Relaxed structures from a DFT study of interstitial F in amorphous In-Ga-Zn oxide (In:Ga:Zn = 5:1:6)

They can include metastable forms and reference structures, such as a clean host or a free molecule. Learned potentials proposed many of the starting structures, and made any amorphous part.

A periodic cell (FGa6In30O90Zn36, charge -1), relaxed in r2SCAN:
163
Lattice="12.7451 0 0 0 12.7451 0 0 0 12.7451" pbc="T T T"
O 6.207 1.525 0.062
O 6.76 4.469 0.146
Ga 2.955 5.078 0.205
O 9.014 12.525 0.17
O 10.562 6.295 0.287
O 1.115 11.544 0.296
O 4.764 10.991 0.506
O 3.753 3.431 0.559
O 4.12 6.433 0.567
O 9.362 8.931 0.587
O 1.266 1.748 0.82
Zn 8.563 3.996 0.834
Zn 11.316 9.228 0.797
O 1.376 5.66 1.029
Zn 12.486 2.895 1.112
Zn 2.963 11.646 1.075
Zn 12.357 12.541 1.076
Zn 8.977 10.866 1.244
In 5.766 3.063 1.445
O 10.995 11.079 1.384
O 2.558 9.431 1.458
In 9.144 7.009 1.638
O 7.108 7.053 1.724
In 9.376 1.264 1.846
Zn 3.274 7.595 1.806
In 5.65 9.607 1.924
O 11.484 1.254 2.066
In 2.638 2.251 2.23
O 7.708 2.56 2.153
O 9.12 4.962 2.387
O 12.232 8.694 2.476
O 7.649 10.06 2.479
O 12.276 3.866 2.845
O 2.958 12.637 2.81
O 4.621 2.109 2.907
O 2.839 4.233 3.021
O 4.792 8.049 3.095
In 1.312 9.441 3.132
In 1.101 5.382 3.215
O 9.074 12.339 3.199
O 5.907 4.618 3.322
O 0.412 11.405 3.262
Zn 6.199 6.629 3.402
O 2.039 7.314 3.351
In 11.04 11.433 3.479
Zn 10.672 4.885 3.561
O 9.681 7.509 3.586
O 5.288 10.98 3.6
In 4.834 0.279 3.756
In 7.916 3.727 3.895
Zn 7.314 11.453 3.872
O 1.311 1.741 3.968
O 9.686 2.373 3.952
Ga 11.408 8.072 3.966
Zn 8.45 9.032 4.002
Ga 1.557 12.611 4.024
In 11.829 2.104 4.08
O 12.018 6.226 4.099
Ga 4.25 4.337 4.211
O 6.807 0.484 4.594
O 10.369 9.787 4.557
O 7.265 7.499 4.846
Zn 9.147 0.767 4.874
In 3.488 7.786 4.86
O 2.453 9.73 4.878
O 11.215 0.183 4.951
O 9.321 4.871 5.141
O 4.292 5.902 5.302
Zn 4.284 10.546 5.283
O 1.509 4.904 5.437
Zn 8.944 6.709 5.391
O 7.66 10.209 5.49
O 3.873 3.161 5.615
O 12.41 8.386 5.584
O 7.116 3.199 5.829
O 1.51 12.346 5.822
O 4.326 12.49 5.848
In 1.743 2.824 5.857
O 12.414 2.584 6.071
In 0.125 6.354 6.073
Zn 6.612 8.563 6.296
O 4.696 8.922 6.274
Zn 12.399 12.518 6.402
O 1.982 7.398 6.546
In 6.239 0.649 6.554
In 10.786 9.415 6.608
O 8.655 0.283 6.71
Zn 5.526 3.652 6.736
Zn 8.606 4.022 6.734
In 1.316 9.441 6.812
O 9.86 7.58 6.854
Ga 8.188 11.19 6.924
In 3.038 5.617 7.053
Ga 2.909 12.473 7.121
O 12.362 10.652 7.152
O 2.205 1.48 7.534
O 11.849 5.398 7.549
Zn 11.688 3.47 7.599
O 2.754 10.67 7.7
O 6.609 11.648 7.733
O 5.43 1.961 7.851
O 9.73 2.973 7.893
O 9.536 10.514 7.907
O 4.6 4.628 8.096
O 11.88 0.313 8.199
In 9.933 0.931 8.263
O 1.94 4.222 8.267
O 8.27 5.459 8.276
O 6.535 8.426 8.279
Zn 4.497 8.763 8.26
In 10.304 6.308 8.501
In 3.453 2.732 8.712
F 3.911 12.711 8.816
O 3.493 7.146 8.861
Zn 0.718 1.272 8.953
O 0.548 8.915 8.973
Zn 12.425 11.224 9.082
O 12.223 2.843 9.409
In 7.093 6.815 9.394
Zn 8.763 3.849 9.464
Zn 5.947 1.476 9.618
In 6.421 10.894 9.628
Zn 9.555 9.725 9.693
Zn 2.78 10.905 9.676
Zn 4.082 5.494 9.824
O 1.258 12.135 9.848
O 10.294 7.868 9.911
O 4.597 10.027 9.854
In 1.833 7.634 9.998
O 7.471 2.724 10.227
In 0.935 4.203 10.208
O 9.678 0.923 10.309
O 10.17 4.87 10.256
O 1.96 2.22 10.409
O 4.702 2.808 10.406
Zn 11.976 8.763 10.447
O 0.315 6.267 10.471
O 11.141 10.658 10.474
O 5.771 5.772 10.631
O 7.999 10.157 10.657
O 6.428 12.702 10.666
Zn 6.184 3.88 11.115
O 2.694 5.1 11.109
In 11.02 2.629 11.175
O 2.541 9.242 11.184
Zn 9.726 6.449 11.327
O 7.905 7.086 11.344
Zn 10.537 12.208 11.503
In 1.324 0.482 11.7
In 7.985 1.195 11.689
Zn 3.507 2.241 11.794
Zn 4.378 9.545 11.807
O 11.955 0.769 11.918
Zn 7.84 8.935 12.101
O 12.41 3.926 12.15
O 3.376 0.359 12.268
O 12.572 8.413 12.288
Zn 5.268 12.657 12.345
In 12.538 6.128 12.515
O 5.913 8.7 12.637
Zn 1.321 9.638 12.647
O 9.471 2.572 12.666
In 6.131 6.538 12.688

A periodic cell (FGa6In30O90Zn36, charge -1), relaxed in HSE06:
163
Lattice="12.7451 0 0 0 12.7451 0 0 0 12.7451" pbc="T T T"
O 6.232 1.538 0.07
O 6.745 4.468 0.158
Ga 2.958 5.07 0.219
O 9.018 12.543 0.176
O 10.581 6.339 0.281
O 1.123 11.557 0.297
O 4.77 11.001 0.5
O 3.765 3.431 0.58
O 4.114 6.433 0.562
O 9.35 8.937 0.59
O 1.282 1.763 0.822
Zn 8.551 3.99 0.835
Zn 11.306 9.22 0.813
O 1.372 5.651 1.033
Zn 12.498 2.898 1.123
Zn 2.971 11.67 1.075
Zn 12.347 12.542 1.072
Zn 8.978 10.875 1.249
O 10.99 11.08 1.407
In 5.772 3.06 1.457
O 2.555 9.431 1.458
In 9.152 7.009 1.633
O 7.127 7.03 1.7
Zn 3.284 7.599 1.812
In 9.378 1.268 1.863
In 5.644 9.628 1.923
O 11.478 1.26 2.071
In 2.645 2.251 2.234
O 7.718 2.569 2.166
O 9.135 4.968 2.372
O 12.248 8.698 2.484
O 7.635 10.073 2.478
O 2.957 12.631 2.829
O 4.624 2.076 2.882
O 12.287 3.864 2.861
O 2.83 4.223 3.03
O 4.796 8.066 3.092
In 1.319 9.443 3.122
In 1.108 5.381 3.217
O 9.066 12.351 3.213
O 5.892 4.622 3.312
O 0.406 11.397 3.272
Zn 6.206 6.64 3.378
O 2.048 7.306 3.352
In 11.036 11.439 3.487
Zn 10.686 4.888 3.555
O 9.699 7.524 3.566
O 5.282 10.995 3.592
In 4.825 0.28 3.772
In 7.931 3.751 3.889
Zn 7.307 11.459 3.885
O 1.307 1.74 3.959
O 9.688 2.373 3.958
Ga 11.422 8.073 3.964
Zn 8.452 9.039 3.994
Ga 1.541 12.614 4.017
In 11.824 2.106 4.084
O 12.039 6.231 4.093
Ga 4.244 4.352 4.21
O 10.381 9.79 4.557
O 6.774 0.471 4.652
O 7.281 7.501 4.824
O 11.222 0.189 4.939
Zn 9.144 0.775 4.893
In 3.477 7.774 4.863
O 2.433 9.707 4.875
O 9.349 4.881 5.122
O 4.266 5.9 5.311
Zn 4.261 10.525 5.257
Zn 8.961 6.716 5.372
O 1.509 4.896 5.453
O 7.663 10.214 5.491
O 3.863 3.151 5.59
O 12.406 8.37 5.589
In 1.744 2.812 5.836
O 7.122 3.298 5.798
O 1.495 12.367 5.813
O 4.292 12.461 5.845
O 12.423 2.6 6.061
In 0.124 6.345 6.066
Zn 6.603 8.545 6.277
O 4.686 8.913 6.263
Zn 12.386 12.5 6.399
In 6.164 0.552 6.593
O 1.972 7.387 6.554
In 10.788 9.399 6.597
O 8.688 0.264 6.734
Zn 5.513 3.627 6.713
Zn 8.62 4.044 6.721
O 9.873 7.571 6.846
In 1.302 9.423 6.807
Ga 8.211 11.184 6.922
In 3.018 5.603 7.057
O 12.356 10.636 7.143
Ga 2.875 12.464 7.117
O 2.212 1.49 7.531
O 11.846 5.418 7.546
Zn 11.705 3.487 7.603
O 2.706 10.669 7.694
O 5.45 1.947 7.837
O 6.634 11.61 7.75
O 9.738 2.98 7.881
O 9.536 10.466 7.89
O 4.574 4.604 8.084
O 11.876 0.317 8.191
O 6.521 8.333 8.249
In 9.946 0.956 8.266
O 1.938 4.231 8.301
O 8.281 5.462 8.278
Zn 4.529 8.718 8.265
In 10.301 6.316 8.497
In 3.445 2.737 8.712
F 3.923 12.684 8.774
O 3.471 7.133 8.873
Zn 0.717 1.276 8.957
O 0.538 8.923 8.981
Zn 12.425 11.227 9.074
O 12.222 2.852 9.426
In 7.09 6.778 9.399
Zn 8.787 3.853 9.456
Zn 5.979 1.521 9.619
Zn 9.541 9.724 9.687
Zn 2.765 10.878 9.663
In 6.408 10.931 9.658
Zn 4.063 5.481 9.825
O 4.614 10.018 9.843
O 10.299 7.87 9.901
O 1.256 12.139 9.855
In 1.824 7.66 9.984
O 7.485 2.749 10.248
In 0.941 4.196 10.229
O 10.176 4.897 10.244
O 9.683 0.951 10.304
O 1.951 2.206 10.411
O 4.694 2.802 10.395
O 0.373 6.266 10.508
Zn 11.961 8.783 10.46
O 11.123 10.672 10.46
O 5.757 5.768 10.633
O 7.969 10.13 10.64
O 6.443 12.732 10.668
Zn 6.17 3.878 11.13
O 2.714 5.016 11.132
In 11.04 2.618 11.194
O 2.544 9.255 11.167
Zn 9.733 6.465 11.32
O 7.893 7.069 11.336
Zn 10.533 12.226 11.49
In 1.334 0.479 11.703
In 8 1.218 11.702
Zn 3.487 2.272 11.795
Zn 4.386 9.551 11.801
O 11.967 0.767 11.92
Zn 7.827 8.915 12.097
O 12.403 3.931 12.156
O 3.378 0.38 12.275
O 12.574 8.432 12.292
Zn 5.269 12.689 12.35
In 12.548 6.134 12.522
Zn 1.332 9.648 12.641
O 9.483 2.576 12.669
In 6.122 6.533 12.688
O 5.902 8.693 12.658
